Relaxed structures from a DFT study of these cases:
- a 2-atom Mn cluster on bare monoclinic HfO2(-111)
- a single Mn adatom on bare monoclinic HfO2(-111)
- a 3-atom Mn cluster on bare monoclinic HfO2(-111)
- a 4-atom Mn cluster on bare monoclinic HfO2(-111)
- a 5-atom Mn cluster on bare monoclinic HfO2(-111)
- a 6-atom Mn cluster on bare monoclinic HfO2(-111)

They can include metastable forms and reference structures, such as a clean host or a free molecule. Learned potentials proposed many of the starting structures, and made any amorphous part.

A slab (Hf36Mn6O72, net moment 4 μB), relaxed in r2SCAN+rVV10 with the first 36 atoms held:
114
Lattice="11.8704 0 0 -4.9449 11.0328 0 0 0 27.3" pbc="T T F"
O 7.924 3.174 2
O 2.319 6.852 2
O -3.286 10.529 2
O 10.59 0.416 2.448
O 4.985 4.093 2.448
O -0.62 7.771 2.448
O 4.385 0.5 2.553
O -1.22 4.177 2.553
O 5.045 7.855 2.553
O 8.164 0.628 2.949
Hf 9.442 2.306 2.904
O 2.559 4.306 2.949
Hf 3.837 5.984 2.904
O -3.046 7.983 2.949
Hf -1.768 9.662 2.904
O 1.771 1.988 3.136
O 8.036 5.665 3.136
O 2.431 9.343 3.136
Hf 3.79 2.556 3.16
Hf -1.815 6.234 3.16
Hf 4.451 9.911 3.16
Hf 6.25 0.095 3.445
Hf 0.579 0.316 3.425
Hf 0.645 3.772 3.445
Hf 6.844 3.994 3.425
Hf 6.91 7.45 3.445
Hf 1.239 7.671 3.425
O 5.826 2.098 3.943
O 0.221 5.776 3.943
O 6.486 9.454 3.943
O -0.571 2.208 4.154
O 5.695 5.886 4.154
O 0.09 9.564 4.154
O 8.513 3.06 4.492
O 2.908 6.738 4.492
O -2.697 10.416 4.492
O 3.744 2.894 5.125
O -1.869 6.575 5.133
O 4.389 10.261 5.141
O 6.645 0.163 5.507
O 1.035 3.858 5.494
O 7.289 7.548 5.498
O 0.232 0.261 5.742
O 6.481 3.944 5.73
O 0.887 7.618 5.732
Hf 5.516 2.015 6.04
Hf -0.129 5.694 6.034
Hf 6.114 9.401 6.058
O 4.226 0.419 6.203
O -1.392 4.113 6.202
O 4.861 7.782 6.185
Hf -0.282 2.243 6.279
Hf 5.972 5.926 6.259
Hf 0.379 9.598 6.268
Hf 8.524 3.526 6.501
Hf 2.931 7.205 6.484
Hf -2.662 10.874 6.482
O 9.663 1.689 6.578
O 4.034 5.348 6.586
O -1.568 9.017 6.566
Hf 2.771 3.748 6.725
Hf -2.847 7.436 6.734
Hf 8.395 0.111 6.804
O 1.806 1.817 7.028
O 7.999 5.535 7.017
O 2.413 9.18 7.062
O 7.252 1.933 7.257
O 1.604 5.594 7.28
O -3.992 9.27 7.296
O 4.493 2.857 7.625
O -1.098 6.557 7.662
O 5.159 10.226 7.681
O -0.152 2.749 8.255
O 5.998 6.437 8.282
O 0.374 10.021 8.305
O 8.837 3.7 8.616
O 3.195 7.237 8.61
O -2.364 10.915 8.615
O 2.441 3.684 8.828
O -3.171 7.344 8.841
O 3.034 11.006 8.869
Hf 1.445 1.737 9.258
Hf 7.644 5.467 9.27
Hf 1.983 5.674 9.325
Hf 2.116 9.09 9.251
Hf -3.623 9.353 9.341
Hf 7.626 2.059 9.476
O 6.418 3.823 9.481
Hf 4.453 3.217 9.585
Hf -1.143 6.934 9.626
O 0.261 0.1 9.652
O 9.757 1.592 9.697
O 0.861 7.492 9.653
O 5.661 1.463 9.797
Hf -1.233 3.509 9.812
Hf 5.111 10.565 9.753
Hf -0.549 10.84 9.845
O 0.057 5.181 9.854
Hf 5.068 7.122 9.898
O 6.364 8.803 9.906
O 3.843 5.29 10.232
O -1.731 8.964 10.239
O 3.256 1.658 10.313
O 3.875 8.939 10.351
O -2.395 5.424 10.488
O 0.443 2.63 10.788
O 6.59 6.216 10.783
O 1.053 10.006 10.827
Mn 9.109 1.717 11.624
Mn 7.329 0.035 11.859
Mn 8.805 4.151 12.015
Mn -0.488 2.036 12.369
Mn 9.754 0.13 13.224
Mn 7.965 2.172 13.572

A slab (Hf36Mn6O72, net moment 18 μB), relaxed in r2SCAN+rVV10 with the first 36 atoms held:
114
Lattice="11.8704 0 0 -4.9449 11.0328 0 0 0 27.3" pbc="T T F"
O 7.924 3.174 2
O 2.319 6.852 2
O -3.286 10.529 2
O 10.59 0.416 2.448
O 4.985 4.093 2.448
O -0.62 7.771 2.448
O 4.385 0.5 2.553
O -1.22 4.177 2.553
O 5.045 7.855 2.553
O 8.164 0.628 2.949
Hf 9.442 2.306 2.904
O 2.559 4.306 2.949
Hf 3.837 5.984 2.904
O -3.046 7.983 2.949
Hf -1.768 9.662 2.904
O 1.771 1.988 3.136
O 8.036 5.665 3.136
O 2.431 9.343 3.136
Hf 3.79 2.556 3.16
Hf -1.815 6.234 3.16
Hf 4.451 9.911 3.16
Hf 6.25 0.095 3.445
Hf 0.579 0.316 3.425
Hf 0.645 3.772 3.445
Hf 6.844 3.994 3.425
Hf 6.91 7.45 3.445
Hf 1.239 7.671 3.425
O 5.826 2.098 3.943
O 0.221 5.776 3.943
O 6.486 9.454 3.943
O -0.571 2.208 4.154
O 5.695 5.886 4.154
O 0.09 9.564 4.154
O 8.513 3.06 4.492
O 2.908 6.738 4.492
O -2.697 10.416 4.492
O 3.733 2.879 5.139
O -1.856 6.597 5.13
O 4.377 10.269 5.105
O 6.638 0.187 5.503
O 1.034 3.854 5.502
O 7.297 7.506 5.493
O 0.228 0.28 5.718
O 6.493 3.939 5.744
O 0.906 7.631 5.749
Hf 5.493 2.014 6.045
Hf -0.122 5.708 6.024
Hf 6.168 9.377 6.013
O 4.222 0.428 6.231
O -1.397 4.115 6.171
O 4.886 7.766 6.198
Hf -0.294 2.242 6.275
Hf 5.974 5.918 6.283
Hf 0.386 9.612 6.305
Hf 8.532 3.531 6.477
Hf 2.946 7.223 6.5
Hf -2.68 10.867 6.512
O 9.644 1.688 6.585
O 4.018 5.343 6.562
O -1.536 9.031 6.597
Hf 2.764 3.753 6.735
Hf -2.839 7.475 6.746
Hf 8.379 0.094 6.752
O 8.049 5.527 7.042
O 1.748 1.823 7.072
O 2.434 9.216 7.089
O -3.956 9.284 7.198
O 7.21 1.918 7.323
O 1.611 5.6 7.291
O 5.099 10.185 7.51
O -1.076 6.542 7.645
O 4.504 2.883 7.657
O -0.259 2.799 8.286
O 5.974 6.241 8.318
O 0.413 10.05 8.338
O 8.835 3.579 8.581
O 3.256 7.232 8.632
O -2.328 10.956 8.694
O 2.41 3.668 8.838
O -3.146 7.402 8.838
O 8.181 0.084 8.952
O 0.12 0.108 9.129
Hf 7.724 5.447 9.241
Hf 1.359 1.727 9.263
Hf 2.005 5.672 9.324
Hf 2.046 9.148 9.345
Hf 7.589 2.064 9.442
O 6.327 8.662 9.505
Hf -3.587 9.402 9.469
Hf 5.204 10.342 9.514
Hf 4.456 3.262 9.61
O 6.476 3.826 9.629
Hf -1.103 6.904 9.598
O 0.917 7.463 9.623
Hf -1.268 3.587 9.84
O 5.645 1.523 9.908
Hf 5.023 7.056 9.928
O 0.14 5.144 9.958
Hf -0.515 10.853 10.004
O -1.539 8.863 10.213
O 3.867 5.253 10.26
O -2.326 5.392 10.279
O 3.911 8.925 10.434
O 3.176 1.836 10.478
O 9.208 2.249 10.708
O 0.12 2.394 10.801
O 6.726 6.253 10.799
O 1.08 9.991 10.81
Mn 10.668 1.078 11.661
Mn 2.453 0.832 12.098
Mn 7.069 7.679 12.099
Mn -2.224 9.253 12.098
Mn 4.875 9.269 12.265
Mn -4.534 10.224 12.35

A slab (Hf36Mn6O72, net moment 4 μB), relaxed in PBEsol with the first 36 atoms held:
114
Lattice="11.8704 0 0 -4.9449 11.0328 0 0 0 27.3" pbc="T T F"
O 7.924 3.174 2
O 2.319 6.852 2
O -3.286 10.529 2
O 10.59 0.416 2.448
O 4.985 4.093 2.448
O -0.62 7.771 2.448
O 4.385 0.5 2.553
O -1.22 4.177 2.553
O 5.045 7.855 2.553
O 8.164 0.628 2.949
Hf 9.442 2.306 2.904
O 2.559 4.306 2.949
Hf 3.837 5.984 2.904
O -3.046 7.983 2.949
Hf -1.768 9.662 2.904
O 1.771 1.988 3.136
O 8.036 5.665 3.136
O 2.431 9.343 3.136
Hf 3.79 2.556 3.16
Hf -1.815 6.234 3.16
Hf 4.451 9.911 3.16
Hf 6.25 0.095 3.445
Hf 0.579 0.316 3.425
Hf 0.645 3.772 3.445
Hf 6.844 3.994 3.425
Hf 6.91 7.45 3.445
Hf 1.239 7.671 3.425
O 5.826 2.098 3.943
O 0.221 5.776 3.943
O 6.486 9.454 3.943
O -0.571 2.208 4.154
O 5.695 5.886 4.154
O 0.09 9.564 4.154
O 8.513 3.06 4.492
O 2.908 6.738 4.492
O -2.697 10.416 4.492
O 3.73 2.885 5.128
O -1.868 6.566 5.132
O 4.387 10.248 5.138
O 6.637 0.162 5.507
O 1.035 3.856 5.497
O 7.287 7.548 5.496
O 0.235 0.258 5.743
O 6.486 3.95 5.718
O 0.884 7.61 5.726
Hf 5.492 2.023 6.049
Hf -0.124 5.684 6.028
Hf 6.115 9.394 6.048
O 4.223 0.414 6.224
O -1.387 4.107 6.218
O 4.861 7.778 6.19
Hf -0.269 2.244 6.286
Hf 5.966 5.926 6.259
Hf 0.381 9.598 6.266
Hf 8.52 3.516 6.479
Hf 2.924 7.194 6.475
O -1.577 9.017 6.539
Hf -2.671 10.873 6.494
O 9.665 1.687 6.562
O 4.029 5.355 6.576
Hf -2.841 7.444 6.725
Hf 8.395 0.113 6.792
Hf 2.782 3.734 6.759
O 1.801 1.81 7.047
O 7.998 5.532 7.016
O 2.406 9.173 7.05
O 7.256 1.937 7.236
O 1.611 5.587 7.286
O -3.995 9.261 7.3
O 4.49 2.892 7.624
O -1.091 6.573 7.65
O 5.147 10.207 7.672
O -0.152 2.716 8.271
O 6.014 6.429 8.293
O 0.338 9.943 8.313
O 8.808 3.705 8.593
O 3.21 7.239 8.607
O -2.388 10.904 8.634
O -3.182 7.327 8.833
O 3.007 10.991 8.838
O 2.413 3.66 8.878
Hf 7.708 5.447 9.215
Hf 2.11 9.082 9.227
Hf 1.396 1.708 9.319
Hf 1.972 5.674 9.331
Hf -3.619 9.329 9.348
Hf 7.57 2.044 9.43
O 6.379 3.828 9.46
O 5.602 1.432 9.624
O 9.741 1.554 9.644
Hf -1.123 6.937 9.613
O 0.242 0.043 9.694
Hf 4.385 3.177 9.665
O 0.879 7.48 9.693
Hf 5.113 10.532 9.726
Hf -1.261 3.525 9.796
O 0.06 5.169 9.846
Hf 5.026 7.105 9.87
O 6.367 8.731 9.924
Hf -0.54 10.827 9.857
O -1.732 8.937 10.237
O 3.801 5.327 10.258
O 3.22 1.611 10.359
O -2.375 5.455 10.441
O 3.87 8.945 10.351
O 0.308 2.526 10.848
O 6.497 6.056 10.827
O 1.116 10.046 10.809
Mn 9.114 1.832 11.444
Mn 6.499 4.191 11.556
Mn 2.628 11.008 11.661
Mn 8.91 4.159 11.956
Mn -0.855 2.338 12.334
Mn 7.373 2.141 12.836

A slab (Hf36Mn6O72, net moment 4 μB), relaxed in rev-vdW-DF2 with the first 36 atoms held:
114
Lattice="11.8704 0 0 -4.9449 11.0328 0 0 0 27.3" pbc="T T F"
O 7.924 3.174 2
O 2.319 6.852 2
O -3.286 10.529 2
O 10.59 0.416 2.448
O 4.985 4.093 2.448
O -0.62 7.771 2.448
O 4.385 0.5 2.553
O -1.22 4.177 2.553
O 5.045 7.855 2.553
O 8.164 0.628 2.949
Hf 9.442 2.306 2.904
O 2.559 4.306 2.949
Hf 3.837 5.984 2.904
O -3.046 7.983 2.949
Hf -1.768 9.662 2.904
O 1.771 1.988 3.136
O 8.036 5.665 3.136
O 2.431 9.343 3.136
Hf 3.79 2.556 3.16
Hf -1.815 6.234 3.16
Hf 4.451 9.911 3.16
Hf 6.25 0.095 3.445
Hf 0.579 0.316 3.425
Hf 0.645 3.772 3.445
Hf 6.844 3.994 3.425
Hf 6.91 7.45 3.445
Hf 1.239 7.671 3.425
O 5.826 2.098 3.943
O 0.221 5.776 3.943
O 6.486 9.454 3.943
O -0.571 2.208 4.154
O 5.695 5.886 4.154
O 0.09 9.564 4.154
O 8.513 3.06 4.492
O 2.908 6.738 4.492
O -2.697 10.416 4.492
O 3.729 2.89 5.143
O -1.874 6.565 5.148
O 4.384 10.252 5.153
O 6.642 0.162 5.521
O 1.041 3.858 5.511
O 7.294 7.547 5.511
O 6.484 3.948 5.739
O 0.881 7.608 5.747
O 0.231 0.256 5.764
Hf -0.123 5.687 6.05
Hf 5.494 2.025 6.071
Hf 6.115 9.397 6.071
O 4.221 0.415 6.248
O -1.392 4.107 6.234
O 4.858 7.777 6.206
Hf -0.269 2.247 6.311
Hf 5.967 5.926 6.281
Hf 0.379 9.598 6.289
Hf 8.519 3.509 6.502
Hf 2.922 7.189 6.496
Hf -2.675 10.869 6.514
O 9.664 1.681 6.594
O 4.03 5.35 6.602
O -1.578 9.012 6.566
Hf 8.391 0.102 6.82
Hf 2.782 3.727 6.787
Hf -2.843 7.435 6.755
O 7.998 5.526 7.05
O 1.798 1.809 7.076
O 2.406 9.171 7.079
O 7.25 1.931 7.277
O 1.603 5.581 7.327
O -4.002 9.257 7.338
O 4.497 2.885 7.667
O -1.087 6.563 7.695
O 5.153 10.201 7.715
O -0.169 2.716 8.312
O 6.002 6.418 8.335
O 0.332 9.94 8.353
O 8.815 3.699 8.637
O 3.214 7.237 8.642
O -2.382 10.901 8.666
O 2.416 3.655 8.922
O -3.182 7.326 8.878
O 3.012 10.987 8.887
Hf 7.703 5.441 9.266
Hf 2.106 9.079 9.276
Hf 1.397 1.71 9.363
Hf 1.97 5.667 9.385
Hf -3.625 9.327 9.4
Hf 7.572 2.031 9.49
O 6.384 3.822 9.523
O 0.236 0.047 9.735
O 5.606 1.422 9.699
O 9.733 1.556 9.732
Hf 4.388 3.171 9.727
Hf -1.13 6.933 9.674
O 0.876 7.477 9.745
Hf 5.106 10.531 9.79
Hf -1.268 3.52 9.866
O 0.06 5.16 9.916
Hf 5.021 7.103 9.932
Hf -0.549 10.813 9.92
O 6.364 8.732 9.992
O 3.796 5.325 10.332
O -1.744 8.935 10.316
O 3.214 1.599 10.432
O 3.858 8.936 10.429
O -2.383 5.45 10.511
O 0.325 2.531 10.903
O 6.509 6.064 10.889
O 1.11 10.028 10.875
Mn 9.102 1.847 11.557
Mn 6.465 4.199 11.683
Mn 2.627 10.97 11.795
Mn 8.925 4.173 12.125
Mn -0.788 2.246 12.447
Mn 7.354 2.127 12.996

A slab (Hf36Mn6O72, net moment 4 μB), relaxed in PBEsol with the first 36 atoms held:
114
Lattice="11.8704 0 0 -4.9449 11.0328 0 0 0 27.3" pbc="T T F"
O 7.924 3.174 2
O 2.319 6.852 2
O -3.286 10.529 2
O 10.59 0.416 2.448
O 4.985 4.093 2.448
O -0.62 7.771 2.448
O 4.385 0.5 2.553
O -1.22 4.177 2.553
O 5.045 7.855 2.553
O 8.164 0.628 2.949
Hf 9.442 2.306 2.904
O 2.559 4.306 2.949
Hf 3.837 5.984 2.904
O -3.046 7.983 2.949
Hf -1.768 9.662 2.904
O 1.771 1.988 3.136
O 8.036 5.665 3.136
O 2.431 9.343 3.136
Hf 3.79 2.556 3.16
Hf -1.815 6.234 3.16
Hf 4.451 9.911 3.16
Hf 6.25 0.095 3.445
Hf 0.579 0.316 3.425
Hf 0.645 3.772 3.445
Hf 6.844 3.994 3.425
Hf 6.91 7.45 3.445
Hf 1.239 7.671 3.425
O 5.826 2.098 3.943
O 0.221 5.776 3.943
O 6.486 9.454 3.943
O -0.571 2.208 4.154
O 5.695 5.886 4.154
O 0.09 9.564 4.154
O 8.513 3.06 4.492
O 2.908 6.738 4.492
O -2.697 10.416 4.492
O 3.736 2.885 5.126
O -1.871 6.569 5.135
O 4.387 10.246 5.135
O 6.639 0.165 5.504
O 1.032 3.858 5.493
O 7.288 7.548 5.498
O 0.236 0.257 5.738
O 6.481 3.945 5.723
O 0.885 7.614 5.726
Hf 5.504 2.013 6.03
Hf -0.131 5.691 6.028
Hf 6.118 9.39 6.044
O 4.225 0.415 6.214
O -1.392 4.11 6.209
O 4.859 7.777 6.191
Hf -0.278 2.241 6.279
Hf 5.972 5.926 6.26
Hf 0.38 9.596 6.272
Hf 8.518 3.53 6.494
Hf 2.923 7.202 6.484
Hf -2.668 10.87 6.489
O 9.661 1.692 6.566
O 4.03 5.347 6.586
O -1.566 9.016 6.567
Hf 2.765 3.746 6.735
Hf -2.845 7.431 6.744
Hf 8.398 0.109 6.791
O 1.8 1.811 7.037
O 7.996 5.536 7.018
O 2.4 9.177 7.061
O 7.246 1.935 7.245
O 1.602 5.59 7.279
O -3.985 9.261 7.295
O 4.488 2.871 7.618
O -1.094 6.559 7.663
O 5.156 10.215 7.654
O -0.14 2.751 8.258
O 5.998 6.425 8.281
O 0.36 10 8.323
O 8.812 3.694 8.609
O 3.18 7.241 8.609
O -2.362 10.918 8.628
O 2.423 3.679 8.838
O 3.02 10.992 8.835
O -3.167 7.334 8.852
Hf 1.42 1.728 9.289
Hf 7.633 5.458 9.296
Hf 1.978 5.684 9.323
Hf 2.114 9.097 9.263
Hf -3.607 9.346 9.339
Hf 7.585 2.053 9.419
O 6.402 3.816 9.501
O 0.257 0.079 9.627
O 9.741 1.571 9.622
Hf 4.426 3.218 9.578
Hf -1.145 6.915 9.63
O 0.859 7.492 9.699
Hf 5.12 10.532 9.715
O 5.634 1.471 9.764
Hf -1.253 3.514 9.784
O 0.055 5.167 9.845
Hf 5.063 7.115 9.889
O 6.373 8.79 9.888
Hf -0.544 10.837 9.861
O 3.833 5.29 10.222
O -1.717 8.958 10.242
O 3.245 1.663 10.323
O 3.892 8.931 10.33
O -2.396 5.394 10.484
O 0.35 2.568 10.83
O 6.57 6.216 10.786
O 1.115 10.078 10.845
Mn 9.125 1.635 11.473
Mn 7.397 0.146 11.853
Mn 8.908 3.996 11.985
Mn -0.697 2.18 12.372
Mn 9.973 0.056 12.932
Mn 8.6 2.116 13.578

A slab (Hf36Mn6O72, net moment 4 μB), relaxed in rev-vdW-DF2 with the first 36 atoms held:
114
Lattice="11.8704 0 0 -4.9449 11.0328 0 0 0 27.3" pbc="T T F"
O 7.924 3.174 2
O 2.319 6.852 2
O -3.286 10.529 2
O 10.59 0.416 2.448
O 4.985 4.093 2.448
O -0.62 7.771 2.448
O 4.385 0.5 2.553
O -1.22 4.177 2.553
O 5.045 7.855 2.553
O 8.164 0.628 2.949
Hf 9.442 2.306 2.904
O 2.559 4.306 2.949
Hf 3.837 5.984 2.904
O -3.046 7.983 2.949
Hf -1.768 9.662 2.904
O 1.771 1.988 3.136
O 8.036 5.665 3.136
O 2.431 9.343 3.136
Hf 3.79 2.556 3.16
Hf -1.815 6.234 3.16
Hf 4.451 9.911 3.16
Hf 6.25 0.095 3.445
Hf 0.579 0.316 3.425
Hf 0.645 3.772 3.445
Hf 6.844 3.994 3.425
Hf 6.91 7.45 3.445
Hf 1.239 7.671 3.425
O 5.826 2.098 3.943
O 0.221 5.776 3.943
O 6.486 9.454 3.943
O -0.571 2.208 4.154
O 5.695 5.886 4.154
O 0.09 9.564 4.154
O 8.513 3.06 4.492
O 2.908 6.738 4.492
O -2.697 10.416 4.492
O 3.736 2.893 5.139
O -1.874 6.573 5.149
O 4.386 10.258 5.154
O 6.645 0.165 5.519
O 1.037 3.861 5.506
O 7.294 7.548 5.512
O 6.48 3.942 5.746
O 0.884 7.615 5.748
O 0.231 0.257 5.76
Hf -0.131 5.693 6.05
Hf 5.509 2.014 6.054
Hf 6.114 9.396 6.071
O 4.22 0.417 6.226
O -1.397 4.109 6.221
O 4.858 7.777 6.206
Hf -0.279 2.245 6.301
Hf 5.974 5.927 6.284
Hf 0.379 9.6 6.292
Hf 8.516 3.518 6.521
Hf 2.922 7.198 6.504
Hf -2.671 10.866 6.505
O 9.661 1.683 6.601
O 4.032 5.343 6.606
O -1.57 9.012 6.585
Hf 8.392 0.102 6.828
Hf 2.767 3.741 6.757
Hf -2.847 7.427 6.769
O 1.798 1.812 7.061
O 7.997 5.528 7.051
O 2.406 9.178 7.092
O 7.242 1.926 7.29
O 1.597 5.587 7.317
O -3.998 9.259 7.334
O 4.492 2.853 7.661
O -1.091 6.551 7.702
O 5.161 10.214 7.711
O -0.164 2.743 8.295
O 5.99 6.423 8.326
O 0.36 10.01 8.35
O 3.193 7.236 8.644
O 8.832 3.69 8.657
O -2.366 10.914 8.654
O 2.431 3.675 8.874
O -3.171 7.335 8.889
O 3.033 10.998 8.9
Hf 1.429 1.729 9.317
Hf 7.64 5.458 9.335
Hf 2.113 9.088 9.302
Hf 1.98 5.673 9.374
Hf -3.622 9.345 9.391
Hf 7.609 2.046 9.51
O 6.41 3.813 9.545
Hf 4.439 3.207 9.635
O 0.249 0.087 9.7
Hf -1.147 6.924 9.683
O 0.858 7.492 9.727
O 5.649 1.455 9.835
O 9.747 1.579 9.752
Hf 5.106 10.54 9.79
Hf -1.241 3.513 9.863
O 0.06 5.172 9.912
Hf -0.555 10.828 9.913
Hf 5.06 7.108 9.957
O 6.363 8.789 9.96
O 3.832 5.283 10.298
O -1.736 8.959 10.312
O 3.245 1.648 10.384
O 3.873 8.928 10.415
O -2.395 5.411 10.552
O 0.406 2.598 10.863
O 6.582 6.209 10.851
O 1.077 10.023 10.894
Mn 9.113 1.71 11.638
Mn 7.377 0.061 11.899
Mn 8.849 4.082 12.082
Mn -0.577 2.095 12.444
Mn 9.808 0.214 13.232
Mn 7.975 2.205 13.521
